Relaxed structures from a DFT study of interstitial H in amorphous Ga-Zn oxide (Ga:Zn = 2:1)

They can include metastable forms and reference structures, such as a clean host or a free molecule. Learned potentials proposed many of the starting structures, and made any amorphous part.

A periodic cell (Ga48HO96Zn24, charge -1), relaxed in r2SCAN:
169
Lattice="12.9388 0 0 0 12.9388 0 0 0 12.9388" pbc="T T T"
O 7.338 1.158 0.109
O 3.784 5.361 0.127
Ga 5.412 4.446 0.225
O 1.333 8.941 0.221
O 4.275 8.246 0.337
O 8.897 4.764 0.491
Ga 9.077 0.811 0.613
Zn 3.811 12.4 0.58
Zn 10.473 3.577 0.71
O 7.003 9.087 0.92
Ga 5.276 9.655 0.925
O 11.7 10.074 1.048
O 6.091 5.883 1.143
Ga 9.959 6.123 1.23
O 5.237 2.981 1.295
Ga 1.024 7.45 1.261
Ga 4.377 6.761 1.422
Ga 6.176 1.428 1.486
Ga 10.482 11.495 1.611
O 1.788 12.432 1.564
O 10.238 1.904 1.652
O 9.753 7.812 1.774
O 4.921 0.172 1.886
O 0.533 2.547 1.86
Ga 12.038 1.334 1.961
O 8.854 12.525 2.093
O 2.569 7.051 2.2
O 10.712 4.864 2.348
Zn 8.266 8.901 2.321
O 12.523 7.461 2.358
Ga 11.242 8.815 2.367
O 11.941 12.439 2.365
O 4.784 9.981 2.647
O 9.777 10.177 2.748
O 2.925 4.166 2.904
Ga 0.7 11.886 2.935
Zn 6.626 5.572 2.986
O 7.156 1.455 3.14
Zn 4.511 3.253 3.196
Ga 1.196 3.519 3.233
O 4.955 6.734 3.265
O 1.162 10.076 3.275
Zn 3.048 10.184 3.304
Ga 2.53 5.851 3.599
Ga 7.828 12.678 3.587
O 8.324 6.153 3.659
O 0.787 5.222 3.768
Zn 4.698 12.874 3.809
Zn 9.905 1.741 3.857
O 11.8 1.791 3.852
Ga 9.645 4.879 3.861
O 6.048 4.081 4.036
O 7.425 9.031 4.045
Zn 12.392 6.521 4.159
Ga 5.893 10.006 4.167
O 11.568 9.114 4.261
O 6.386 11.78 4.258
O 3.337 11.706 4.445
O 4.81 1.747 4.586
O 9.039 3.285 4.553
Zn 9.947 10.063 4.638
O 0.749 12.649 4.635
Ga 6.673 2.509 4.651
Ga 0.384 9.277 4.797
O 9.053 0.259 4.883
O 1.357 2.702 4.879
O 10.841 5.748 5.013
Ga 4.788 7.199 5.017
Zn 7.815 7.439 5.04
Ga 0.092 1.341 5.123
O 3.18 6.292 5.293
O 4.691 9.054 5.257
O 0.727 7.56 5.362
Ga 2.16 11.828 5.857
O 6.241 6.772 6.039
O 0.927 10.412 6.131
Zn 3.775 1.698 6.206
O 9.131 10.692 6.151
O 7.224 2.242 6.383
O 9.249 7.932 6.411
Ga 9.902 6.208 6.477
Zn 8.963 3.204 6.557
Ga 1.166 3.49 6.609
O 8.428 5.087 6.641
Ga 1.894 6.666 6.617
Ga 9.104 12.488 6.572
O 2.214 0.573 6.717
O 12.673 2.221 6.793
O 2.985 3.333 6.937
O 0.624 5.236 7.078
Zn 4.162 9.365 7.128
O 3.414 11.108 7.234
Ga 6.843 5.673 7.385
Ga 9.242 9.433 7.496
O 10.635 12.768 7.503
O 2.481 8.204 7.578
O 4.906 0.891 7.688
Zn 1.006 9.399 7.748
O 7.621 12.627 7.71
Ga 6.687 1.313 7.865
O 9.924 2.532 8.034
O 10.672 5.7 8.049
Ga 11.454 1.459 8.101
O 5.729 4.453 8.168
O 3.026 5.822 8.173
Ga 3.875 4.224 8.257
Ga 1.538 0.792 8.42
Ga 12.459 5.993 8.428
O 12.817 7.767 8.398
O 10.731 9.98 8.436
Ga 4.122 12.319 8.401
O 12.825 0.129 8.515
O 4.923 8.228 8.51
O 7.754 9.749 8.507
O 7.656 6.639 8.776
Ga 11.675 11.633 8.761
Ga 3.405 7.391 9.063
Ga 7.275 11.416 9.1
O 1.455 2.477 9.173
Zn 6.688 8.247 9.214
O 0.205 10.377 9.195
Ga 9.357 6.155 9.345
O 5.425 11.472 9.445
O 7.125 1.986 9.542
Ga 11.809 8.854 9.49
O 2.689 12.756 9.51
O 4.092 3.314 9.907
Zn 6.073 3.547 9.945
O 10.277 7.644 9.88
O 11.587 2.019 10.011
Zn 9.705 2.88 9.971
O 12.521 5.288 10.114
Zn 12.913 3.389 10.197
Zn 1.741 11.149 10.241
O 9.098 4.679 10.409
O 10.97 12.142 10.398
O 3.209 9.882 10.557
Ga 2.613 2.561 10.651
O 7.92 12.023 10.666
O 2.851 7.048 10.775
O 6.259 9.1 10.931
Ga 4.934 10.41 10.916
Zn 7.727 0.95 11.079
O 11.888 8.962 11.342
Zn 9.551 11.235 11.348
O 1.685 4.033 11.377
Ga 11.212 0.704 11.469
O 6.454 4.377 11.641
O 9.565 1.676 11.688
Ga 10.221 8.021 11.704
O 8.319 7.061 11.797
O 0.627 11.477 11.827
Ga 8.072 5.232 11.883
Ga 2.444 5.617 11.857
Ga 12.33 5.571 11.954
Zn 2.846 8.634 11.985
O 9.187 9.506 12.033
O 2.03 1.597 12.089
Ga 7.53 8.692 12.165
H 2.946 12.379 12.198
O 11.98 3.847 12.462
O 10.982 6.601 12.63
Ga 12.851 9.963 12.562
O 5.014 11.003 12.669
Ga 1.27 -0.001 12.771
O 0.922 6.19 12.804
O 12.486 0.985 12.871
Zn 0.704 2.86 12.883
O 10.172 12.354 12.901

A periodic cell (Ga48HO96Zn24, charge -1), relaxed in HSE06:
169
Lattice="12.9388 0 0 0 12.9388 0 0 0 12.9388" pbc="T T T"
O 7.355 1.152 0.126
O 3.792 5.358 0.115
Ga 5.42 4.449 0.223
O 1.324 8.922 0.209
O 4.283 8.242 0.345
O 8.913 4.778 0.475
Ga 9.093 0.814 0.624
Zn 3.813 12.405 0.569
Zn 10.486 3.592 0.719
O 7.012 9.095 0.905
Ga 5.284 9.651 0.923
O 11.7 10.072 1.047
O 6.081 5.873 1.161
Ga 9.965 6.135 1.218
O 5.249 2.977 1.279
Ga 1.022 7.441 1.257
Ga 4.375 6.752 1.417
Ga 6.186 1.427 1.49
O 10.257 1.911 1.64
Ga 10.496 11.501 1.618
O 1.795 12.448 1.556
O 9.761 7.812 1.789
O 4.921 0.185 1.877
O 0.52 2.555 1.87
Ga 12.041 1.331 1.966
O 8.884 12.554 2.127
O 2.567 7.035 2.184
O 10.709 4.883 2.341
Zn 8.272 8.912 2.31
O 12.531 7.472 2.359
Ga 11.247 8.819 2.365
O 11.967 12.436 2.351
O 4.795 9.969 2.644
O 9.78 10.188 2.744
O 2.92 4.154 2.904
Ga 0.724 11.893 2.933
Zn 6.613 5.548 3.005
O 7.133 1.448 3.162
Zn 4.502 3.232 3.168
Ga 1.19 3.529 3.236
O 4.912 6.692 3.275
O 1.178 10.086 3.276
Zn 3.066 10.17 3.326
Ga 2.556 5.846 3.591
Ga 7.832 12.686 3.6
O 8.311 6.137 3.669
O 0.806 5.232 3.765
Zn 4.704 12.859 3.795
Zn 9.915 1.738 3.878
O 11.806 1.758 3.856
Ga 9.657 4.894 3.86
O 6.027 4.049 4.036
O 7.42 9.017 4.031
Zn 12.41 6.526 4.162
O 11.582 9.137 4.248
Ga 5.901 9.996 4.162
O 6.395 11.767 4.245
O 3.339 11.703 4.444
O 4.777 1.728 4.593
O 9.099 3.301 4.562
Zn 9.97 10.083 4.633
O 0.764 12.655 4.63
Ga 6.604 2.475 4.672
Ga 0.391 9.287 4.787
O 9.042 0.265 4.904
O 1.34 2.719 4.882
O 10.839 5.78 5.008
Ga 4.784 7.189 5.02
Zn 7.815 7.437 5.042
Ga 0.103 1.339 5.126
O 4.698 9.042 5.249
O 3.169 6.303 5.294
O 0.724 7.578 5.372
Ga 2.167 11.828 5.856
O 6.236 6.759 6.034
O 0.935 10.415 6.123
O 9.148 10.695 6.149
Zn 3.759 1.694 6.228
O 7.205 2.242 6.385
O 9.243 7.933 6.42
Zn 8.95 3.211 6.546
Ga 9.902 6.214 6.476
Ga 1.156 3.497 6.609
Ga 1.888 6.672 6.614
Ga 9.102 12.484 6.584
O 2.202 0.564 6.724
O 8.43 5.098 6.655
O 12.677 2.217 6.795
O 2.969 3.33 6.953
O 0.624 5.242 7.086
Zn 4.151 9.359 7.12
O 3.432 11.112 7.22
Ga 6.841 5.676 7.388
Ga 9.241 9.438 7.493
O 10.625 12.767 7.519
O 2.47 8.201 7.587
O 4.906 0.882 7.693
Zn 0.985 9.393 7.735
O 7.617 12.627 7.713
Ga 6.683 1.309 7.871
O 9.917 2.527 8.023
O 10.671 5.715 8.046
Ga 11.446 1.46 8.097
O 5.721 4.465 8.173
O 3.025 5.823 8.168
Ga 3.871 4.229 8.259
Ga 1.527 0.783 8.426
Ga 12.454 5.999 8.43
O 12.806 7.77 8.403
O 10.724 9.984 8.442
Ga 4.119 12.313 8.402
O 12.812 0.132 8.51
O 4.911 8.223 8.505
O 7.75 9.758 8.494
O 7.651 6.644 8.776
Ga 11.668 11.637 8.775
Ga 3.4 7.385 9.06
Ga 7.267 11.416 9.098
O 1.454 2.457 9.193
Zn 6.677 8.259 9.203
O 0.198 10.38 9.188
Ga 9.351 6.162 9.337
O 5.421 11.473 9.45
O 7.104 1.979 9.549
Ga 11.806 8.862 9.489
O 2.68 12.739 9.496
O 4.082 3.316 9.905
Zn 6.061 3.548 9.948
O 10.279 7.64 9.877
O 11.581 2.026 10.002
Zn 9.703 2.883 9.957
O 12.526 5.29 10.111
Zn 12.915 3.389 10.197
Zn 1.741 11.139 10.251
O 9.093 4.685 10.395
O 10.977 12.145 10.413
O 3.216 9.881 10.571
Ga 2.611 2.564 10.66
O 7.917 12.021 10.657
O 2.859 7.038 10.773
O 6.261 9.105 10.929
Ga 4.935 10.412 10.92
Zn 7.725 0.943 11.086
O 11.885 8.967 11.336
O 1.687 4.035 11.38
Zn 9.543 11.247 11.36
Ga 11.211 0.718 11.459
O 6.46 4.383 11.644
O 9.563 1.665 11.678
Ga 10.224 8.023 11.692
O 8.319 7.061 11.795
O 0.637 11.466 11.842
Ga 8.081 5.234 11.873
Ga 2.446 5.615 11.857
Ga 12.333 5.572 11.948
Zn 2.854 8.623 11.988
O 9.187 9.5 12.015
O 2.037 1.602 12.099
Ga 7.535 8.692 12.153
H 2.946 12.389 12.172
O 11.989 3.853 12.458
O 10.989 6.61 12.622
Ga 12.85 9.956 12.564
O 5.011 10.996 12.672
Ga 1.265 0.003 12.769
O 0.923 6.186 12.798
O 12.487 0.983 12.857
Zn 0.71 2.861 12.896
O 10.163 12.35 12.916

A periodic cell (Ga48HO96Zn24, charge -1), relaxed in r2SCAN:
169
Lattice="12.9388 0 0 0 12.9388 0 0 0 12.9388" pbc="T T T"
O 7.448 1.268 0.042
O 3.806 5.343 0.104
Ga 5.463 4.49 0.208
O 1.257 8.802 0.182
O 4.263 8.284 0.292
Zn 3.771 12.564 0.392
Ga 9.176 0.823 0.542
O 8.909 4.764 0.521
Zn 10.493 3.553 0.823
Ga 5.188 9.776 0.833
O 6.94 9.244 0.866
O 6.093 5.962 1.132
O 11.689 10.076 1.056
Ga 9.973 6.124 1.237
Ga 0.96 7.318 1.234
O 5.35 3.04 1.3
Ga 6.257 1.457 1.41
Ga 4.349 6.787 1.359
Ga 10.372 11.443 1.561
O 10.349 1.823 1.679
O 4.981 0.207 1.764
O 9.739 7.818 1.755
O 0.335 2.771 1.865
O 8.721 12.441 1.907
O 2.535 6.983 2.121
Ga 12.158 1.281 2.211
O 0.995 0.205 2.266
Zn 8.209 8.891 2.255
O 10.725 4.873 2.375
O 12.502 7.438 2.4
Ga 11.228 8.814 2.374
H 1.864 0.533 2.529
O 4.68 10.023 2.573
O 11.607 12.394 2.589
O 9.699 10.14 2.737
O 2.963 4.086 2.885
Zn 6.607 5.556 2.959
O 7.211 1.448 3.094
Zn 2.935 10.463 3.053
Zn 4.579 3.227 3.187
O 1.079 10.141 3.218
Ga 1.216 3.539 3.251
O 4.779 6.569 3.267
Ga 0.24 11.79 3.339
Ga 7.802 12.628 3.471
Ga 2.706 5.819 3.562
O 8.316 6.132 3.633
Zn 4.735 12.909 3.701
Zn 9.893 1.686 3.847
O 0.923 5.231 3.849
Ga 9.624 4.859 3.87
O 7.272 8.919 3.922
O 11.798 1.797 3.999
O 6.098 4.074 4.047
Ga 5.812 9.979 4.084
Zn 12.431 6.421 4.161
O 11.633 9.302 4.214
O 6.348 11.746 4.163
O 3.121 11.986 4.213
O 9.031 3.246 4.544
O 4.88 1.735 4.575
Ga 6.766 2.502 4.621
Zn 10.009 10.217 4.603
O 9.051 0.152 4.779
Ga 0.458 9.195 4.757
O 1.373 2.632 4.862
O 10.847 5.715 5.008
Ga 4.8 7.189 5.008
Zn 7.84 7.447 5.001
O 0.431 12.503 5.024
O 4.668 9.028 5.214
Ga 0.081 1.327 5.277
O 3.198 6.292 5.318
O 0.667 7.515 5.408
Ga 2.217 11.821 5.829
O 6.268 6.769 6.005
O 1.179 10.257 6.059
O 9.092 10.687 6.111
Zn 3.821 1.703 6.186
O 7.293 2.181 6.359
O 9.255 7.911 6.379
Ga 9.929 6.197 6.478
Ga 9.064 12.491 6.525
Zn 8.988 3.196 6.577
Ga 1.221 3.52 6.556
O 8.456 5.075 6.62
Ga 1.922 6.648 6.624
O 2.264 0.566 6.693
O 12.721 2.304 6.868
O 3.017 3.337 6.927
O 3.661 11.149 6.968
O 0.645 5.23 7.07
Zn 4.146 9.314 7.101
Ga 6.858 5.659 7.342
Ga 9.222 9.422 7.446
O 10.602 12.801 7.448
O 2.475 8.19 7.606
O 4.911 0.939 7.726
Zn 0.942 9.317 7.697
O 7.603 12.615 7.69
Ga 6.703 1.325 7.866
Ga 11.463 1.474 8.09
O 9.953 2.568 8.065
O 5.759 4.423 8.108
O 10.693 5.693 8.058
O 3.032 5.823 8.167
Ga 3.901 4.241 8.253
Ga 4.183 12.28 8.294
O 12.83 0.11 8.399
Ga 1.581 0.698 8.412
Ga 12.49 5.952 8.434
O 12.79 7.736 8.421
O 10.711 9.976 8.375
O 4.91 8.188 8.501
O 7.756 9.726 8.486
Ga 11.662 11.631 8.676
O 7.657 6.613 8.757
Ga 3.379 7.386 9.107
O 0.163 10.345 9.115
Ga 7.287 11.395 9.086
Zn 6.682 8.225 9.181
O 1.647 2.317 9.272
Ga 9.358 6.158 9.325
O 5.429 11.404 9.376
O 2.681 12.49 9.357
O 7.132 2.009 9.53
Ga 11.765 8.855 9.47
Zn 6.111 3.59 9.933
O 10.252 7.649 9.881
O 11.692 2.034 9.956
Zn 9.846 2.936 10.023
O 4.128 3.479 9.959
Zn 0.183 3.302 10.138
O 12.687 5.205 10.1
Zn 1.722 10.984 10.174
O 11.021 12.142 10.334
O 9.169 4.714 10.441
O 3.179 9.671 10.451
O 7.959 12.038 10.627
Ga 2.861 2.388 10.711
O 2.786 6.893 10.788
Ga 4.868 10.329 10.803
O 6.248 9.086 10.896
Zn 7.805 0.978 11.025
O 11.837 8.996 11.319
Zn 9.6 11.268 11.316
Ga 11.358 0.697 11.389
O 9.688 1.645 11.64
O 1.746 3.712 11.573
O 6.503 4.43 11.627
Ga 10.19 8.039 11.709
O 8.327 7.101 11.846
O 0.722 11.37 11.808
O 2.873 1.065 11.929
Ga 8.123 5.26 11.902
Ga 2.412 5.438 11.873
Ga 12.256 5.514 11.902
Zn 2.786 8.509 11.965
O 9.177 9.551 12.028
Ga 7.512 8.745 12.152
O 11.83 3.82 12.399
O 4.839 11.067 12.507
O 12.815 1.003 12.589
O 10.995 6.622 12.624
Ga 12.839 9.923 12.562
Ga 1.47 12.835 12.739
O 0.876 6.011 12.807
Zn 0.541 2.873 12.907
O 10.308 12.372 12.862

A periodic cell (Ga48HO96Zn24, charge -1), relaxed in HSE06:
169
Lattice="12.9388 0 0 0 12.9388 0 0 0 12.9388" pbc="T T T"
O 7.469 1.263 0.062
O 3.813 5.336 0.094
Ga 5.467 4.486 0.204
O 1.257 8.787 0.17
O 4.27 8.275 0.303
Zn 3.783 12.575 0.389
O 8.924 4.774 0.506
Ga 9.195 0.82 0.553
Zn 10.502 3.561 0.837
Ga 5.199 9.764 0.833
O 6.949 9.237 0.857
O 6.083 5.944 1.146
O 11.699 10.079 1.057
Ga 9.982 6.132 1.22
Ga 0.966 7.312 1.227
O 5.355 3.029 1.283
Ga 6.27 1.456 1.417
Ga 4.35 6.773 1.359
Ga 10.384 11.449 1.576
O 10.367 1.824 1.679
O 4.988 0.219 1.766
O 9.75 7.815 1.761
O 0.322 2.767 1.881
O 8.738 12.457 1.937
O 2.537 6.963 2.11
O 0.975 0.226 2.282
Ga 12.15 1.286 2.261
Zn 8.217 8.895 2.251
O 10.718 4.891 2.37
O 12.512 7.445 2.39
Ga 11.237 8.815 2.365
H 1.853 0.552 2.489
O 4.686 10.022 2.569
O 11.613 12.391 2.61
O 9.71 10.141 2.734
O 2.949 4.079 2.893
Zn 6.604 5.539 2.973
Zn 2.939 10.477 3.041
O 7.192 1.446 3.117
Zn 4.567 3.215 3.156
O 1.082 10.153 3.223
Ga 1.205 3.545 3.258
O 4.768 6.562 3.269
Ga 0.254 11.8 3.347
Ga 7.801 12.634 3.486
Ga 2.705 5.815 3.558
O 8.307 6.127 3.645
Zn 4.736 12.897 3.697
O 0.922 5.237 3.842
Zn 9.888 1.693 3.883
Ga 9.634 4.879 3.871
O 7.275 8.921 3.916
O 11.794 1.783 4.036
O 6.077 4.05 4.038
Ga 5.815 9.972 4.078
Zn 12.439 6.435 4.161
O 11.642 9.287 4.207
O 6.351 11.737 4.157
O 3.123 11.978 4.22
O 4.848 1.724 4.579
Ga 6.694 2.474 4.64
O 9.072 3.272 4.553
Zn 10.026 10.208 4.6
O 9.033 0.164 4.801
Ga 0.462 9.201 4.75
O 1.356 2.651 4.873
O 10.844 5.749 5.006
Ga 4.795 7.181 5.004
Zn 7.831 7.452 5.004
O 0.438 12.506 5.03
O 4.683 9.017 5.212
Ga 0.096 1.325 5.298
O 3.19 6.298 5.311
O 0.676 7.526 5.409
Ga 2.219 11.815 5.832
O 6.26 6.756 5.998
O 1.172 10.26 6.055
O 9.115 10.688 6.11
Zn 3.806 1.698 6.205
O 7.266 2.191 6.362
O 9.247 7.916 6.387
Ga 9.928 6.209 6.478
Ga 9.068 12.484 6.535
Zn 8.968 3.208 6.566
Ga 1.216 3.525 6.567
O 8.458 5.092 6.636
Ga 1.922 6.65 6.621
O 2.25 0.559 6.699
O 12.728 2.302 6.882
O 3.01 3.337 6.939
O 3.658 11.146 6.971
O 0.649 5.234 7.08
Zn 4.138 9.309 7.093
Ga 6.858 5.67 7.347
Ga 9.221 9.428 7.447
O 10.601 12.797 7.457
O 2.467 8.185 7.612
O 4.914 0.921 7.723
Zn 0.924 9.304 7.681
O 7.607 12.617 7.693
Ga 6.701 1.319 7.87
O 9.938 2.556 8.047
Ga 11.453 1.476 8.085
O 5.758 4.441 8.114
O 10.692 5.708 8.055
Ga 3.904 4.247 8.249
O 3.038 5.825 8.155
Ga 4.178 12.272 8.299
O 12.818 0.115 8.405
Ga 1.569 0.692 8.417
Ga 12.485 5.956 8.438
O 12.78 7.736 8.426
O 10.705 9.977 8.383
O 4.901 8.186 8.499
O 7.752 9.739 8.475
Ga 11.658 11.633 8.685
O 7.655 6.626 8.756
Ga 3.379 7.378 9.101
O 0.156 10.344 9.101
Ga 7.281 11.399 9.085
Zn 6.673 8.239 9.173
O 1.646 2.307 9.277
Ga 9.353 6.165 9.319
O 2.67 12.477 9.341
O 5.427 11.406 9.382
O 7.113 1.999 9.537
Ga 11.764 8.861 9.47
O 11.68 2.052 9.937
O 4.122 3.481 9.948
Zn 6.102 3.59 9.934
O 10.255 7.646 9.879
Zn 9.834 2.938 10.003
Zn 0.188 3.299 10.138
O 12.683 5.203 10.098
Zn 1.722 10.967 10.166
O 11.021 12.145 10.341
O 9.158 4.718 10.425
O 3.191 9.675 10.464
O 7.955 12.038 10.621
Ga 2.861 2.393 10.706
O 2.797 6.881 10.782
Ga 4.875 10.334 10.813
O 6.252 9.09 10.898
Zn 7.801 0.972 11.038
O 11.838 8.997 11.315
Zn 9.594 11.281 11.33
Ga 11.364 0.715 11.36
O 9.692 1.633 11.633
O 1.749 3.709 11.576
O 6.51 4.431 11.63
Ga 10.194 8.04 11.698
O 8.33 7.099 11.845
O 0.733 11.35 11.803
O 2.906 1.058 11.896
Ga 8.129 5.26 11.893
Ga 2.416 5.432 11.871
Ga 12.263 5.514 11.899
Zn 2.8 8.498 11.965
O 9.178 9.544 12.011
Ga 7.519 8.742 12.144
O 11.838 3.83 12.409
O 12.849 1.008 12.503
O 4.85 11.057 12.516
O 11.001 6.624 12.611
Ga 12.844 9.916 12.562
Ga 1.481 12.832 12.701
O 0.882 6.011 12.796
Zn 0.531 2.864 12.917
O 10.305 12.365 12.88

A periodic cell (Ga48HO96Zn24, charge -1), relaxed in r2SCAN:
169
Lattice="12.9388 0 0 0 12.9388 0 0 0 12.9388" pbc="T T T"
Zn 0.571 2.885 0.128
O 7.391 1.241 0.172
Zn 10.26 3.391 0.215
O 3.841 5.393 0.214
O 1.295 8.803 0.206
Ga 5.482 4.534 0.293
O 4.316 8.307 0.28
O 8.935 4.78 0.484
Ga 9.133 0.846 0.567
Ga 5.165 9.874 0.747
O 6.949 9.408 0.832
O 11.745 10.144 1.095
O 6.154 6.01 1.175
Ga 10.054 6.088 1.257
Ga 0.991 7.338 1.278
O 5.299 3.087 1.394
Ga 4.401 6.858 1.416
Ga 6.247 1.555 1.531
H 4.013 0.551 1.575
Ga 10.472 11.529 1.611
O 10.209 1.997 1.708
O 9.737 7.839 1.673
O 1.808 12.345 1.655
O 4.882 0.313 1.928
O 0.486 2.51 2.01
O 8.852 12.546 2.062
O 2.575 7.056 2.159
Zn 8.223 8.933 2.229
Ga 11.89 1.522 2.316
O 10.756 4.92 2.446
O 12.483 7.45 2.358
Ga 11.223 8.826 2.355
O 11.879 12.598 2.359
O 4.655 10.135 2.478
O 9.761 10.193 2.746
Zn 2.909 10.815 2.75
O 2.942 4.141 2.937
Zn 6.639 5.631 3.02
Ga 0.558 11.977 2.998
O 7.149 1.449 3.201
O 1.1 10.207 3.23
Zn 4.547 3.315 3.311
Ga 1.216 3.581 3.312
O 4.831 6.634 3.298
Ga 2.649 5.887 3.582
Ga 7.822 12.633 3.561
O 0.855 5.306 3.744
O 8.328 6.217 3.707
Zn 9.724 1.782 3.901
Ga 9.638 4.932 3.89
O 7.246 8.965 3.877
Zn 4.765 0.031 3.972
Ga 5.736 9.992 4.01
O 11.642 1.883 4.125
O 6.087 4.143 4.096
Zn 12.394 6.522 4.188
O 11.603 9.147 4.236
O 6.346 11.75 4.166
O 3.278 11.871 4.34
O 8.912 3.35 4.574
Zn 10.032 10.118 4.643
O 4.85 1.829 4.707
Ga 6.76 2.59 4.708
Ga 0.455 9.312 4.731
O 0.675 12.74 4.688
O 9.014 0.223 4.88
O 1.318 2.754 4.951
Zn 7.796 7.535 5.047
O 10.858 5.734 5.08
Ga 4.799 7.194 5.051
O 4.706 9.035 5.232
Ga 0.054 1.4 5.277
O 3.194 6.28 5.335
O 0.731 7.609 5.377
Ga 2.186 11.859 5.822
O 6.259 6.782 6.075
O 0.943 10.451 6.099
O 9.127 10.688 6.13
Zn 3.813 1.752 6.341
O 7.245 2.255 6.444
O 9.245 7.935 6.413
Ga 9.912 6.218 6.528
Zn 8.971 3.235 6.593
Ga 1.918 6.712 6.633
Ga 9.091 12.484 6.587
Ga 1.176 3.553 6.658
O 8.444 5.096 6.702
O 2.253 0.574 6.788
O 12.702 2.289 6.931
O 2.94 3.317 7.136
O 0.638 5.285 7.077
Zn 4.171 9.347 7.097
O 3.535 11.138 7.059
Ga 6.837 5.657 7.418
Ga 9.253 9.438 7.487
O 10.64 12.754 7.492
O 2.467 8.259 7.591
Zn 0.922 9.377 7.677
O 7.62 12.621 7.734
O 4.959 0.932 7.808
Ga 6.76 1.346 7.952
O 9.85 2.453 8.038
Ga 11.43 1.457 8.138
O 10.712 5.683 8.093
O 5.715 4.454 8.23
O 3.031 5.903 8.204
Ga 4.176 12.278 8.316
Ga 3.851 4.301 8.394
O 10.731 9.965 8.443
O 12.834 0.101 8.476
Ga 1.577 0.697 8.517
Ga 12.505 5.966 8.477
O 12.822 7.75 8.453
O 4.908 8.253 8.539
O 7.793 9.733 8.53
O 7.685 6.611 8.806
Ga 11.672 11.625 8.758
Ga 7.283 11.392 9.12
Ga 3.339 7.495 9.153
Zn 6.706 8.212 9.161
O 0.179 10.347 9.183
O 5.41 11.278 9.301
Ga 9.382 6.111 9.376
O 1.534 2.235 9.529
Ga 11.792 8.839 9.524
O 2.738 12.521 9.482
O 7.276 2.041 9.622
O 10.313 7.591 9.941
O 11.529 2.015 9.968
Zn 9.377 2.698 9.962
Zn 6.062 3.52 10.027
O 4.075 3.411 10.059
O 12.782 5.204 10.128
Zn 1.756 10.957 10.184
Zn 0.004 3.252 10.313
O 3.118 9.495 10.347
O 11.002 12.158 10.409
O 9.104 4.652 10.456
Ga 4.827 10.147 10.674
O 7.861 12.089 10.679
O 2.831 6.835 10.831
Ga 2.811 2.329 10.876
O 6.249 9.012 10.899
Zn 6.777 0.726 11.214
Ga 11.308 0.753 11.427
O 11.867 9.008 11.375
Zn 9.515 11.34 11.351
O 6.468 4.441 11.686
O 1.85 3.659 11.8
Ga 10.201 8.043 11.753
Zn 4.577 0.078 11.86
O 9.782 1.845 11.895
Ga 8.081 5.299 11.899
Ga 12.341 5.569 11.913
O 8.337 7.125 11.871
O 0.915 11.338 11.915
Ga 2.474 5.413 11.955
Zn 2.798 8.446 11.996
O 9.185 9.57 11.99
O 2.79 0.917 12.132
Ga 7.525 8.77 12.161
O 4.636 11.027 12.323
O 11.971 3.834 12.359
O 12.814 1.048 12.567
O 11.028 6.603 12.624
Ga 12.886 9.93 12.604
O 0.933 6.019 12.86
O 10.263 12.403 12.897
Ga 1.352 12.857 12.862
